Relaxed structures from a DFT study of an O vacancy near the interface of amorphous HfO2 on amorphous In3GaZn2O8

They can include metastable forms and reference structures, such as a clean host or a free molecule. Learned potentials proposed many of the starting structures, and made any amorphous part.

A reaction's end (Ga10H2Hf40In30O159Zn20), relaxed in r2SCAN:
261
Lattice="11 0 0 0 11 0 0 0 26.6804" pbc="T T T"
O 4.335 5.744 0.33
In 1.704 9.253 0.256
O 5.044 0.029 0.5
Ga 0.822 4.097 0.747
O 3.451 8.26 0.713
O 10.485 5.401 0.92
In 9.605 1.852 0.96
Zn 5.065 1.894 1.069
O 0.387 7.794 1.13
O 6.993 5.299 1.437
Zn 6.883 7.386 1.416
O 7.402 9.671 1.466
O 8.828 7.353 1.577
In 9.579 9.407 1.789
In 1.861 0.968 1.942
O 0.562 2.624 1.921
In 4.841 9.506 1.924
O 0.656 10.236 1.874
O 1.922 5.075 1.978
In 3.638 6.518 2.11
Zn 7.196 0.429 2.272
O 3.541 2.192 2.377
In 8.869 5.276 2.362
Ga 0.707 6.469 2.42
O 9.2 0.429 2.491
O 6.393 2.286 2.525
Zn 5.908 4.135 2.479
O 9.118 3.208 2.786
O 5.371 7.617 2.751
O 3.094 10.423 2.884
Zn 3.003 3.815 3.285
O 2.093 7.364 3.297
O 4.577 5.039 3.484
O 5.741 10.717 3.491
O 10.471 5.966 3.677
In 1.49 9.276 3.66
Zn 4.218 0.893 3.766
O 10.223 9.107 3.884
Zn 7.723 2.422 3.989
In 10.984 3.373 4.003
O 0.647 1.277 4.284
O 7.863 5.664 4.256
In 9.89 0.135 4.535
In 5.749 6.602 4.675
In 9.175 7.419 4.679
O 1.842 3.998 4.777
O 7.211 8.158 4.927
O 7.94 0.667 4.971
O 3.474 1.3 5.437
In 6.462 9.991 5.35
O 9.773 3.676 5.646
O 3.813 7.023 5.644
O 7.036 3.094 5.697
O 1.808 9.404 5.717
Ga 8.059 4.658 5.866
In 1.545 1.083 6.231
In 2.604 5.327 6.2
O 6.296 5.517 6.372
O 10.614 0.025 6.528
Ga 3.327 8.599 6.477
O 9.899 7.914 6.557
Ga 4.297 0.227 6.734
Zn 5.454 3.559 6.849
In 7.576 1.4 6.996
Zn 0.292 9.172 6.976
O 7.365 10.308 7.23
O 5.495 1.526 7.358
O 3.817 4.286 7.481
O 8.794 5.296 7.474
O 1.005 5.524 7.468
H 5.614 8.11 7.511
In 10.576 3.955 7.659
O 2.8 0.239 7.839
O 0.857 2.217 7.917
Ga 9.181 7.025 7.958
H 5.092 7.97 8.031
O 9.062 2.305 8.078
Zn 6.454 5.995 8.211
O 2.816 8.12 8.194
In 10.313 0.578 8.568
O 6.328 4.042 8.791
O 7.601 7.509 8.819
O 0.495 9.761 8.851
Zn 1.487 6.715 8.965
In 7.043 9.636 9.14
Zn 5.357 1.245 9.338
Zn 2.14 1.942 9.344
O 10.451 7.005 9.298
In 4.312 4.461 9.542
In 2.641 9.786 9.51
O 4.961 10.323 9.624
O 7.246 1.171 9.686
O 9.06 10.016 9.741
In 8.01 3.329 9.752
O 10.046 4.221 9.791
O 3.989 2.438 9.87
O 5.292 6.406 9.857
O 2.658 5.651 10.233
Ga 10.53 8.789 10.258
O 10.421 1.19 10.525
O 2.318 0.449 10.716
O 1.376 8.037 10.683
Ga 9.813 5.89 10.779
In 7.031 7.043 11.039
In 3.78 7.179 11.145
In 8.508 0.554 11.246
O 1.656 2.95 11.181
O 8.021 5.236 11.174
O 6.657 9.074 11.205
O 9.193 7.646 11.343
In 10.604 3.021 11.587
O 3.548 9.141 11.647
Ga 5.154 10.113 11.589
Zn 0.774 0.386 11.841
O 8.485 2.672 11.765
In 3.577 1.911 11.918
O 4.063 4.066 12.089
In 2.037 4.776 12.104
O 10.832 9.684 12.072
O 5.443 0.879 12.243
O 10.88 5.223 12.176
O 5.415 6.751 12.569
In 1.38 8.353 12.776
Zn 8.059 4.195 12.908
In 9.159 8.793 13.106
O 8.096 10.696 13.056
O 10.827 1.508 13.152
O 2.603 6.583 13.18
Ga 4.99 5.086 13.269
O 2.615 0.987 13.556
O 5.23 9.849 13.697
O 6.406 4.081 13.805
O 10.744 7.5 13.867
O 1.243 3.925 13.961
Zn 5.894 8.041 14.007
O 7.747 7.689 14.065
Hf 6.37 0.427 14.227
Zn 3.393 10.365 14.332
O 9.212 4.586 14.411
Hf 10.989 5.587 14.379
Zn 9.783 0.716 14.67
Hf 1.193 2.027 14.687
O 2.257 8.765 14.679
O 4.319 5.29 15.004
O 5.202 1.931 15.101
O 8.085 0.457 15.404
Hf 3.15 6.99 15.353
O 0.485 10.935 15.374
Zn 8.297 6.712 15.574
O 10.444 2.422 15.667
O 4.909 7.972 15.686
Hf 5.821 3.9 15.779
O 1.498 5.915 15.839
O 2.465 2.376 16.23
O 5.868 10.771 16.191
O 10.01 5.957 16.254
O 3.122 10.722 16.285
O 7.487 2.816 16.387
Hf 9.267 3.862 16.43
O 6.941 5.466 16.382
Hf 1.37 9.74 16.666
Hf 4.342 1.207 16.854
O 7.65 7.955 17.045
Hf 5.821 8.945 17.211
Hf 7.792 0.928 17.327
O 2.515 7.832 17.294
O 4.653 3.416 17.351
O 10.808 8.297 17.372
O 0.145 4.119 17.594
Hf 0.653 6.426 17.66
O 9.485 10.695 17.661
Hf 2.029 3.325 17.912
O 9.248 2.092 18.247
O 8.631 4.661 18.211
O 5.946 1.285 18.322
Hf 7.079 6.03 18.349
Hf 9.049 8.818 18.333
O 5.313 7.401 18.439
O 4.493 9.917 18.528
O 7.232 10.036 18.532
O 1.294 10.68 18.469
O 3.364 1.886 18.678
O 2.191 5.192 18.722
O 0.899 2.146 19.125
Hf 10.49 0.575 19.228
O 5.982 4.825 19.349
Hf 5.237 3.008 19.444
Hf 10.052 3.691 19.433
Hf 3.597 8.16 19.36
O 10.68 5.883 19.504
O 8.346 7.202 19.491
O 1.482 7.73 19.74
O 10.014 9.496 19.997
Hf 5.908 10.717 20.043
Hf 2.503 0.679 20.09
O 6.828 2.447 20.505
Hf 1.525 5.791 20.641
O 4.519 1.052 20.73
O 9.826 1.952 20.707
O 8.715 4.514 20.733
O 3.621 6.597 20.657
O 2.72 9.712 20.733
O 5.094 9.059 20.921
O 0.638 0.192 21.006
O 0.486 4.004 21.039
O 4.277 3.703 21.135
Hf 9.292 6.361 21.14
Hf 0.701 9.084 21.193
O 7.341 10.684 21.392
O 2.295 1.936 21.713
O 0.097 6.992 21.886
Hf 7.487 3.493 21.993
Hf 0.314 2.154 22.08
O 8.027 7.626 22.093
Hf 4.393 5.505 22.211
O 6.406 5.213 22.383
O 2.255 5.649 22.537
Hf 4.143 2.164 22.648
Hf 3.904 9.143 22.588
Hf 8.201 9.539 22.669
O 1.959 8.572 22.824
O 10.216 9.415 22.799
O 4.179 0.045 23.11
O 8.854 5.38 23.084
O 6.181 2.373 23.251
O 8.889 2.622 23.28
O 4.796 7.373 23.276
O 4.028 4.068 23.622
O 0.597 0.684 23.724
O 0.427 3.264 23.814
Hf 7.252 6.597 23.801
Hf 1.341 6.876 23.827
O 7.26 8.658 24.267
O 8.604 10.93 24.259
Hf 9.716 4.218 24.544
O 3.204 1.855 24.557
Hf 7.512 1.72 24.68
Hf 10.498 10.262 24.693
O 6.122 0.199 24.914
O 10.924 5.917 24.913
O 3.741 9.207 24.854
O 5.753 5.802 25.002
O 2.793 6.309 25.054
O 0.572 8.513 25.238
Hf 4.113 0.131 25.252
Hf 1.16 1.91 25.266
O 8.04 3.521 25.495
O 8.392 6.275 25.494
Hf 3.853 4.317 25.595
Hf 4.476 7.385 25.584
Hf 7.27 9.904 26.071
O 10.823 0.591 26.198
O 10.592 3.14 26.203
O 9.277 9.161 26.215
O 5.297 3.15 26.33
O 2.162 3.514 26.293
Zn 6.754 4.696 26.31
Hf 10.015 7.12 26.362
O 2.363 0.313 26.491
O 7.911 0.979 26.645
O 6.019 8.308 26.564

A reaction's end (Ga10H2Hf40In30O159Zn20), relaxed in r2SCAN:
261
Lattice="11 0 0 0 11 0 0 0 26.6804" pbc="T T T"
O 4.356 5.725 0.315
In 1.72 9.251 0.274
O 5.065 0.023 0.486
O 3.47 8.249 0.703
Ga 0.828 4.098 0.75
O 10.495 5.4 0.92
In 9.611 1.844 0.959
Zn 5.095 1.883 1.064
O 0.401 7.79 1.138
O 7.019 5.262 1.432
Zn 6.904 7.34 1.378
O 7.404 9.684 1.472
O 8.84 7.349 1.58
In 9.595 9.403 1.798
In 1.878 0.977 1.909
O 0.574 2.625 1.925
In 4.896 9.484 1.895
O 0.664 10.236 1.883
O 1.932 5.076 1.986
In 3.656 6.503 2.086
Zn 7.214 0.411 2.337
O 3.563 2.205 2.368
In 8.892 5.269 2.365
Ga 0.731 6.48 2.436
O 9.216 0.424 2.499
O 6.399 2.261 2.549
Zn 5.923 4.116 2.484
O 5.414 7.57 2.707
O 9.134 3.2 2.787
O 3.103 10.45 2.808
Zn 3.012 3.817 3.286
O 2.128 7.378 3.292
O 4.592 5.033 3.481
O 5.747 10.681 3.526
Zn 4.235 0.898 3.741
O 10.492 5.964 3.682
In 1.531 9.3 3.686
O 10.251 9.102 3.893
Zn 7.751 2.43 4
In -0.001 3.357 4.01
O 0.671 1.27 4.297
O 7.88 5.647 4.258
H 3.963 8.488 4.303
H 4.103 9.217 4.334
In 9.917 0.129 4.545
In 5.775 6.576 4.663
In 9.196 7.412 4.681
O 1.863 3.966 4.794
O 7.224 8.143 4.907
O 7.966 0.667 4.971
O 3.495 1.179 5.44
In 6.52 9.977 5.381
O 9.78 3.664 5.645
O 7.042 3.087 5.704
O 3.865 6.953 5.768
O 1.851 9.308 5.762
Ga 8.067 4.651 5.876
In 1.568 1.102 6.249
In 2.611 5.287 6.235
O 6.3 5.499 6.367
O 10.653 0.016 6.534
O 9.88 7.927 6.565
Ga 3.374 8.543 6.596
Ga 4.308 0.158 6.789
Zn 5.463 3.537 6.872
In 7.583 1.405 7.003
Zn 0.308 9.154 6.981
O 7.427 10.314 7.239
O 5.5 1.497 7.36
O 3.809 4.223 7.505
O 8.805 5.297 7.471
O 1.004 5.522 7.481
In 10.572 3.959 7.668
O 2.792 0.248 7.869
O 0.858 2.227 7.924
Ga 9.129 7.038 7.951
O 9.069 2.307 8.083
Zn 6.34 6.045 8.175
O 2.851 8.084 8.305
In 10.312 0.567 8.568
O 6.316 4.051 8.789
O 7.521 7.535 8.765
O 0.494 9.746 8.864
Zn 1.453 6.705 8.987
In 7.025 9.65 9.139
Zn 5.36 1.258 9.348
O 10.405 7.011 9.289
Zn 2.13 1.948 9.36
In 2.632 9.803 9.53
In 4.304 4.444 9.562
O 4.962 10.333 9.623
O 7.247 1.182 9.684
In 8.001 3.345 9.748
O 9.049 10.016 9.745
O 10.039 4.226 9.797
O 5.265 6.41 9.831
O 3.982 2.426 9.889
O 2.641 5.632 10.237
Ga 10.51 8.784 10.263
O 10.415 1.191 10.523
O 2.301 0.456 10.736
O 1.334 7.997 10.712
Ga 9.795 5.894 10.781
In 7 7.042 11.017
In 3.744 7.196 11.092
In 8.502 0.562 11.245
O 1.646 2.955 11.191
O 7.999 5.24 11.165
O 6.645 9.073 11.206
O 9.161 7.646 11.337
In 10.595 3.024 11.589
O 3.527 9.148 11.628
Ga 5.143 10.113 11.592
Zn 0.753 0.381 11.85
O 8.477 2.68 11.763
In 3.565 1.911 11.934
O 4.052 4.065 12.091
In 2.024 4.781 12.114
O 10.808 9.682 12.077
O 5.434 0.88 12.244
O 10.862 5.228 12.181
O 5.376 6.76 12.541
In 1.349 8.345 12.792
Zn 8.05 4.202 12.906
In 9.126 8.791 13.1
O 8.076 10.701 13.052
O 10.812 1.508 13.156
O 2.571 6.581 13.203
Ga 4.975 5.098 13.262
O 2.605 0.989 13.569
O 5.208 9.848 13.688
O 6.396 4.1 13.799
O 10.709 7.504 13.878
O 1.226 3.925 13.966
Zn 5.866 8.036 13.991
O 7.719 7.686 14.064
Hf 6.358 0.423 14.224
Zn 3.378 10.364 14.338
O 9.2 4.589 14.413
Hf 10.976 5.591 14.382
Zn 9.771 0.716 14.674
Hf 1.179 2.028 14.692
O 2.238 8.768 14.686
O 4.31 5.294 15.001
O 5.198 1.935 15.095
O 8.073 0.449 15.405
Hf 3.136 6.987 15.351
O 0.474 10.939 15.379
Zn 8.287 6.715 15.569
O 10.429 2.422 15.671
O 4.895 7.974 15.68
Hf 5.814 3.903 15.772
O 1.487 5.913 15.844
O 2.458 2.381 16.229
O 5.85 10.768 16.183
O 9.998 5.959 16.258
O 3.11 10.725 16.29
O 7.479 2.815 16.383
Hf 9.256 3.866 16.431
O 6.938 5.464 16.383
Hf 1.36 9.742 16.668
Hf 4.335 1.21 16.848
O 7.644 7.956 17.045
Hf 5.813 8.943 17.204
Hf 7.788 0.93 17.327
O 4.649 3.419 17.348
O 2.507 7.834 17.297
O 10.801 8.299 17.375
O 0.139 4.12 17.595
Hf 0.646 6.428 17.663
O 9.482 10.696 17.663
Hf 2.022 3.327 17.912
O 9.241 2.092 18.25
O 8.624 4.66 18.215
O 5.94 1.285 18.315
Hf 7.074 6.031 18.349
Hf 9.042 8.82 18.334
O 5.306 7.399 18.433
O 4.49 9.915 18.527
O 7.226 10.038 18.527
O 1.289 10.679 18.473
O 3.359 1.888 18.675
O 2.187 5.193 18.722
O 0.894 2.147 19.125
Hf 10.486 0.575 19.23
Hf 5.235 3.009 19.437
Hf 10.05 3.691 19.433
O 5.977 4.827 19.351
Hf 3.591 8.16 19.354
O 10.678 5.883 19.505
O 8.344 7.201 19.489
O 1.478 7.73 19.741
O 10.009 9.495 20.001
Hf 5.907 10.716 20.041
Hf 2.5 0.68 20.089
O 6.829 2.446 20.496
Hf 1.526 5.79 20.643
O 4.518 1.054 20.725
O 9.822 1.953 20.706
O 8.717 4.516 20.734
O 3.621 6.599 20.652
O 2.719 9.713 20.732
O 5.095 9.059 20.919
O 0.636 0.193 21.007
O 0.486 4.003 21.04
O 4.277 3.703 21.129
Hf 9.296 6.362 21.139
Hf 0.701 9.084 21.195
O 7.34 10.682 21.392
O 2.294 1.937 21.712
O 0.101 6.991 21.887
Hf 7.489 3.489 21.986
Hf 0.311 2.154 22.08
O 8.033 7.63 22.09
Hf 4.403 5.508 22.201
O 6.417 5.214 22.378
O 2.262 5.649 22.536
Hf 4.146 2.167 22.641
Hf 3.906 9.144 22.585
Hf 8.208 9.541 22.669
O 1.962 8.573 22.825
O 10.224 9.411 22.804
O 4.178 0.049 23.105
O 8.869 5.387 23.085
O 6.186 2.371 23.243
O 8.901 2.622 23.269
O 4.796 7.371 23.271
O 4.04 4.072 23.614
O 0.602 0.683 23.725
O 0.437 3.264 23.814
Hf 7.271 6.598 23.801
Hf 1.351 6.875 23.827
O 7.272 8.658 24.268
O 8.618 10.93 24.257
Hf 9.727 4.219 24.542
O 3.216 1.866 24.557
Hf 7.524 1.718 24.67
Hf 10.51 10.259 24.698
O 3.761 9.208 24.847
O 6.135 0.198 24.9
O 10.937 5.916 24.915
O 5.772 5.804 24.995
O 2.803 6.306 25.054
Hf 4.126 0.134 25.242
O 0.584 8.511 25.248
Hf 1.166 1.911 25.263
O 8.048 3.523 25.481
O 8.407 6.281 25.497
Hf 3.859 4.301 25.586
Hf 4.49 7.38 25.569
Hf 7.281 9.915 26.076
O 10.835 0.591 26.202
O 10.599 3.138 26.204
O 9.287 9.163 26.224
O 5.309 3.137 26.319
O 2.169 3.511 26.299
Zn 6.755 4.681 26.302
Hf 10.031 7.12 26.364
O 2.373 0.309 26.476
O 7.925 0.983 26.63
O 6.03 8.309 26.565

A reaction's end (Ga10H2Hf40In30O159Zn20), relaxed in r2SCAN:
261
Lattice="11 0 0 0 11 0 0 0 26.6804" pbc="T T T"
O 7.917 0.953 0.008
O 4.347 5.728 0.323
In 1.726 9.252 0.275
O 5.041 0.016 0.529
Ga 0.858 4.074 0.745
O 3.48 8.261 0.732
In 9.651 1.829 0.948
O 10.524 5.386 0.914
Zn 5.03 1.894 1.051
O 0.394 7.787 1.12
O 6.997 5.322 1.425
Zn 6.915 7.425 1.445
O 7.469 9.615 1.45
O 8.868 7.332 1.594
In 9.658 9.373 1.803
O 0.571 2.608 1.913
O 1.939 5.029 2.01
In 4.838 9.512 1.968
O 0.757 10.178 1.964
Zn 7.239 0.448 2.094
In 1.867 0.943 2.079
In 3.664 6.486 2.103
In 8.876 5.272 2.33
O 3.55 2.179 2.376
Zn 5.922 4.126 2.432
Ga 0.729 6.45 2.397
O 9.259 0.393 2.479
O 6.389 2.28 2.504
O 9.116 3.201 2.745
O 5.375 7.616 2.783
O 3.169 10.428 3.056
Zn 3.027 3.783 3.344
O 2.123 7.326 3.265
O 5.861 10.748 3.436
O 4.596 5.005 3.458
O 10.515 5.896 3.671
Zn 4.357 0.945 3.774
In 1.615 9.208 3.813
Zn 7.732 2.401 3.941
In 10.951 3.417 3.949
O 10.307 9.072 3.917
O 0.739 1.275 4.217
O 7.894 5.654 4.234
In 10.016 0.12 4.511
In 5.733 6.576 4.678
In 9.246 7.375 4.693
O 1.806 3.844 4.827
O 7.267 8.109 4.905
O 8.093 0.717 4.973
In 6.759 10.023 5.219
O 3.559 1.676 5.354
O 7.046 3.096 5.647
O 9.78 3.631 5.64
O 3.767 6.731 5.684
Ga 8.088 4.648 5.824
H 4.999 10.544 5.794
O 1.989 9.066 5.871
In 1.601 1.376 6.168
In 2.562 5.141 6.262
O 6.314 5.505 6.36
O 10.794 0.072 6.507
O 9.908 8.014 6.556
Ga 4.359 0.687 6.696
Ga 3.454 8.231 6.724
Zn 5.509 3.669 6.88
H 4.894 8.806 6.899
In 7.637 1.466 6.979
Zn 0.4 9.19 6.983
O 7.366 10.394 7.196
O 8.819 5.373 7.391
O 5.606 1.717 7.495
O 0.959 5.518 7.468
O 2.851 0.301 7.629
O 3.803 4.183 7.565
In 10.52 3.991 7.684
O 0.894 2.313 7.929
Ga 9.135 7.112 7.921
O 9.1 2.32 8.109
Zn 6.428 6.088 8.162
O 2.854 8.011 8.517
In 10.384 0.585 8.562
O 7.542 7.603 8.74
O 6.382 4.12 8.821
O 0.588 9.768 8.885
Zn 1.349 6.639 9.014
In 7.056 9.709 9.108
O 10.374 7.042 9.277
Zn 2.072 2.166 9.444
In 2.722 10.023 9.358
Zn 5.412 1.315 9.458
In 4.373 4.463 9.601
O 4.929 10.394 9.584
O 7.29 1.159 9.722
O 9.114 10.041 9.698
In 8.02 3.35 9.796
O 10.018 4.271 9.813
O 5.297 6.444 9.76
O 3.991 2.462 9.921
O 2.653 5.605 10.2
Ga 10.551 8.792 10.284
O 10.453 1.258 10.51
In 3.651 7.387 10.627
O 2.292 0.556 10.669
Ga 9.771 5.943 10.805
O 1.231 7.818 10.821
In 6.954 7.082 11.059
O 6.6 9.117 11.137
O 1.634 3.026 11.221
O 7.976 5.287 11.191
In 8.585 0.566 11.257
O 9.133 7.693 11.332
O 3.453 9.19 11.554
Ga 5.094 10.126 11.581
In 10.594 3.074 11.664
Zn 0.784 0.399 11.841
O 8.483 2.699 11.796
In 3.558 1.957 11.965
O 4.038 4.097 12.104
In 2.031 4.87 12.106
O 10.821 9.71 12.064
O 5.409 0.896 12.22
O 10.844 5.26 12.19
O 5.226 6.834 12.469
In 1.344 8.352 12.828
Zn 8.08 4.26 12.928
O 8.056 10.688 13.026
In 9.115 8.799 13.114
O 10.79 1.492 13.155
Ga 4.973 5.172 13.228
O 2.566 0.974 13.542
O 2.237 6.486 13.47
O 5.172 9.858 13.65
O 6.396 4.168 13.763
O 1.191 3.897 13.946
O 10.658 7.574 13.945
O 7.658 7.657 13.998
Zn 5.798 8.03 13.957
Hf 6.348 0.418 14.205
O 9.253 4.639 14.411
Hf 0.066 5.654 14.401
Zn 3.365 10.376 14.357
Zn 9.763 0.709 14.69
Hf 1.158 2.032 14.696
O 2.243 8.779 14.719
O 4.324 5.322 14.986
O 5.205 1.948 15.054
O 8.06 0.419 15.394
Hf 3.107 6.963 15.397
O 0.463 10.937 15.38
Zn 8.3 6.727 15.519
O 10.409 2.413 15.682
Hf 5.83 3.916 15.733
O 4.874 7.985 15.669
O 1.515 5.832 15.964
O 2.457 2.405 16.214
O 5.819 10.769 16.154
O 7.497 2.815 16.346
O 10.019 5.988 16.27
O 3.093 10.76 16.3
Hf 9.262 3.899 16.411
O 6.973 5.457 16.359
Hf 1.353 9.746 16.668
Hf 4.338 1.242 16.825
O 7.642 7.957 17.019
Hf 5.804 8.941 17.184
Hf 7.789 0.937 17.316
O 4.685 3.416 17.318
O 2.503 7.84 17.324
O 10.801 8.31 17.386
O 0.106 4.103 17.614
Hf 0.627 6.438 17.708
O 9.482 10.694 17.654
Hf 1.989 3.328 17.907
O 8.615 4.647 18.213
O 5.939 1.286 18.299
O 9.213 2.069 18.286
Hf 7.077 6.027 18.329
Hf 9.029 8.821 18.322
O 5.304 7.39 18.413
O 4.49 9.899 18.525
O 7.221 10.04 18.507
O 1.284 10.675 18.479
O 3.355 1.906 18.665
O 2.176 5.166 18.755
O 0.881 2.133 19.128
Hf 10.472 0.56 19.241
O 5.975 4.828 19.338
Hf 3.587 8.144 19.342
Hf 5.235 3.011 19.424
Hf 10.029 3.669 19.441
O 10.664 5.861 19.525
O 8.343 7.193 19.477
O 1.461 7.704 19.739
O 10.001 9.488 19.997
Hf 5.903 10.703 20.029
Hf 2.499 0.668 20.068
O 6.813 2.434 20.503
O 4.512 1.033 20.715
O 9.818 1.934 20.73
O 8.7 4.502 20.739
Hf 1.517 5.768 20.659
O 3.616 6.593 20.659
O 2.718 9.695 20.717
O 5.1 9.046 20.914
O 0.642 0.177 21.009
O 4.282 3.687 21.128
O 0.477 3.984 21.052
Hf 9.287 6.347 21.139
Hf 0.701 9.069 21.186
O 7.341 10.667 21.381
O 2.303 1.917 21.707
O 0.092 6.976 21.896
Hf 7.486 3.464 21.994
Hf 0.325 2.135 22.084
O 8.024 7.616 22.088
Hf 4.399 5.487 22.197
O 6.412 5.189 22.382
O 2.264 5.63 22.544
Hf 4.149 2.138 22.638
Hf 3.912 9.125 22.575
Hf 8.206 9.531 22.662
O 1.964 8.557 22.812
O 10.219 9.404 22.797
O 4.202 0.022 23.111
O 8.859 5.364 23.093
O 6.189 2.346 23.265
O 8.885 2.602 23.295
O 4.808 7.358 23.271
O 4.037 4.045 23.61
O 0.615 0.661 23.737
O 0.441 3.234 23.818
Hf 7.259 6.577 23.794
Hf 1.354 6.867 23.828
O 7.273 8.638 24.261
O 8.61 10.914 24.276
Hf 9.736 4.186 24.539
O 3.22 1.827 24.555
Hf 7.51 1.706 24.7
Hf 10.516 10.236 24.691
O 6.136 0.175 24.946
O 10.932 5.899 24.901
O 3.747 9.186 24.853
O 5.758 5.781 24.993
O 2.806 6.297 25.055
O 0.601 8.495 25.238
Hf 4.125 0.105 25.261
Hf 1.189 1.875 25.284
O 8.07 3.494 25.525
O 8.395 6.265 25.502
Hf 3.877 4.303 25.579
Hf 4.489 7.373 25.584
Hf 7.303 9.853 26.058
O 10.843 0.547 26.215
O 10.623 3.115 26.198
O 9.307 9.127 26.202
O 5.326 3.136 26.314
O 2.188 3.504 26.28
Zn 6.788 4.705 26.299
Hf 10.034 7.1 26.345
O 2.383 0.299 26.51
O 6.041 8.282 26.557
